Relaxed structures: Fm-3m Al(111) on Pcca BiGaO3(010)

8 cells of Al(111) on 1 of BiGaO3(010), with [10-1] along [100]; the film is strained by +1.4% and −3.8% in the plane and +1.2% along its normal. The learned potential PET-MAD placed the film on the substrate, for up to three pairs of terminations. DFT then relaxed up to 6 Å on each side of the interface, with the rest of the substrate held and the rest of the film rigid, and the same atoms of each slab alone.

The interface (Al48Bi16Ga16O48), relaxed in r2SCAN+rVV10:
128
Lattice="5.4134 0 0 0 9.8779 0 0 0 48" pbc="T T F"
Bi 4.072 3.825 6.732
Bi 4.05 8.764 6.734
O 3.365 0.683 7.424
O 2.163 4.088 7.428
O 4.756 5.623 7.421
O 0.546 9.03 7.428
O 5.036 2.805 8.379
O 3.084 7.744 8.379
Ga 1.305 3.537 8.918
Ga 1.401 8.476 8.919
Ga 3.898 1.407 8.992
Ga 4.221 6.343 8.993
O 2.5 2.376 9.752
O 0.205 7.316 9.752
O 4.879 0.551 10.296
O 0.538 4.495 10.312
O 3.241 5.491 10.299
O 2.169 9.433 10.313
Bi 1.331 1.16 11.525
Bi 4.071 3.86 11.512
Bi 1.375 6.098 11.524
Bi 4.05 8.799 11.509
O 3.219 0.504 12.706
O 2.194 4.435 12.706
O 4.901 5.443 12.706
O 0.512 9.374 12.706
O 0 2.47 13.373
O 2.707 7.408 13.373
Ga 4.06 1.39 14.091
Ga 1.353 3.549 14.091
Ga 4.06 6.329 14.091
Ga 1.353 8.488 14.091
O 2.707 2.47 14.809
O 0 7.408 14.809
O 4.901 0.504 15.475
O 0.512 4.435 15.475
O 3.219 5.443 15.475
O 2.194 9.374 15.475
Bi 1.353 1.125 16.662
Bi 4.06 3.814 16.662
Bi 1.353 6.064 16.662
Bi 4.06 8.753 16.662
O 3.219 0.504 17.85
O 2.194 4.435 17.85
O 4.901 5.443 17.85
O 0.512 9.374 17.85
O 0 2.47 18.516
O 2.707 7.408 18.516
Ga 4.06 1.39 19.234
Ga 1.353 3.549 19.234
Ga 4.06 6.329 19.234
Ga 1.353 8.488 19.234
O 2.707 2.47 19.952
O 0 7.408 19.952
O 4.901 0.504 20.618
O 0.512 4.435 20.618
O 3.219 5.443 20.618
O 2.194 9.374 20.618
Bi 1.365 1.082 21.811
Bi 4.035 3.781 21.792
Bi 1.341 6.021 21.811
Bi 4.084 8.72 21.792
O 3.219 0.409 23.024
O 2.185 4.418 23.036
O 4.899 5.348 23.025
O 0.52 9.357 23.035
O 5.211 2.545 23.564
O 2.907 7.484 23.564
Ga 1.175 3.55 24.304
Ga 1.529 8.49 24.304
Ga 4.004 1.397 24.386
Ga 4.113 6.336 24.386
O 2.329 2.154 24.889
O 0.374 7.093 24.888
O 4.814 0.849 25.906
O 0.679 4.246 25.902
O 3.302 5.79 25.907
O 2.023 9.185 25.903
Bi 1.341 1.136 26.535
Bi 1.36 6.076 26.534
Al 4.022 1.333 29.626
Al 2.664 3.803 29.649
Al 5.369 3.804 29.633
Al 4.018 6.272 29.626
Al 2.668 8.743 29.638
Al 5.373 8.743 29.642
Al 1.314 1.333 29.735
Al 1.311 6.272 29.735
Al 2.665 2.196 32.027
Al 5.362 2.198 32.024
Al 1.305 4.654 32.03
Al 4.013 4.669 32.005
Al 2.667 7.136 32.025
Al 5.364 7.135 32.025
Al 1.309 9.593 32.03
Al 4.016 9.608 32.005
Al 2.662 0.566 34.324
Al 5.368 0.566 34.324
Al 1.308 3.035 34.324
Al 4.015 3.035 34.324
Al 2.662 5.505 34.324
Al 5.368 5.505 34.324
Al 1.308 7.974 34.324
Al 4.015 7.974 34.324
Al 1.308 1.389 36.65
Al 4.015 1.389 36.65
Al 2.662 3.858 36.65
Al 5.368 3.858 36.65
Al 1.308 6.328 36.65
Al 4.015 6.328 36.65
Al 2.662 8.797 36.65
Al 5.368 8.797 36.65
Al 2.666 2.248 38.967
Al 5.373 2.248 38.967
Al 1.313 4.718 38.967
Al 4.02 4.718 38.967
Al 2.666 7.188 38.967
Al 5.373 7.188 38.967
Al 1.313 9.657 38.967
Al 4.02 9.657 38.967
Al 2.666 0.629 41.305
Al 5.373 0.629 41.305
Al 1.313 3.098 41.305
Al 4.02 3.098 41.305
Al 2.666 5.568 41.305
Al 5.373 5.568 41.305
Al 1.313 8.037 41.305
Al 4.02 8.037 41.305

The strained slab of Fm-3m Al(111) alone (Al48), relaxed in r2SCAN+rVV10:
48
Lattice="5.4134 0 0 0 9.8779 0 0 0 25.6" pbc="T T F"
Al 1.308 1.334 6.985
Al 4.015 1.334 6.984
Al 2.662 3.804 6.983
Al 5.369 3.803 6.983
Al 1.31 6.273 6.985
Al 4.017 6.272 6.984
Al 2.663 8.742 6.983
Al 5.369 8.742 6.984
Al 2.662 2.195 9.337
Al 5.369 2.195 9.337
Al 1.309 4.664 9.337
Al 4.016 4.664 9.337
Al 2.662 7.134 9.337
Al 5.369 7.134 9.337
Al 1.309 9.603 9.337
Al 4.016 9.603 9.337
Al 2.663 0.579 11.638
Al 5.369 0.579 11.638
Al 1.309 3.049 11.638
Al 4.016 3.049 11.638
Al 2.663 5.518 11.638
Al 5.369 5.518 11.638
Al 1.309 7.987 11.638
Al 4.016 7.987 11.638
Al 1.309 1.402 13.963
Al 4.016 1.402 13.963
Al 2.663 3.872 13.963
Al 5.369 3.872 13.963
Al 1.309 6.341 13.963
Al 4.016 6.341 13.963
Al 2.663 8.811 13.963
Al 5.369 8.811 13.963
Al 2.667 2.262 16.28
Al 5.374 2.262 16.28
Al 1.314 4.731 16.28
Al 4.021 4.731 16.28
Al 2.667 7.201 16.28
Al 5.374 7.201 16.28
Al 1.314 9.67 16.28
Al 4.021 9.67 16.28
Al 2.667 0.642 18.618
Al 5.374 0.642 18.618
Al 1.314 3.111 18.618
Al 4.021 3.111 18.618
Al 2.667 5.581 18.618
Al 5.374 5.581 18.618
Al 1.314 8.05 18.618
Al 4.021 8.05 18.618
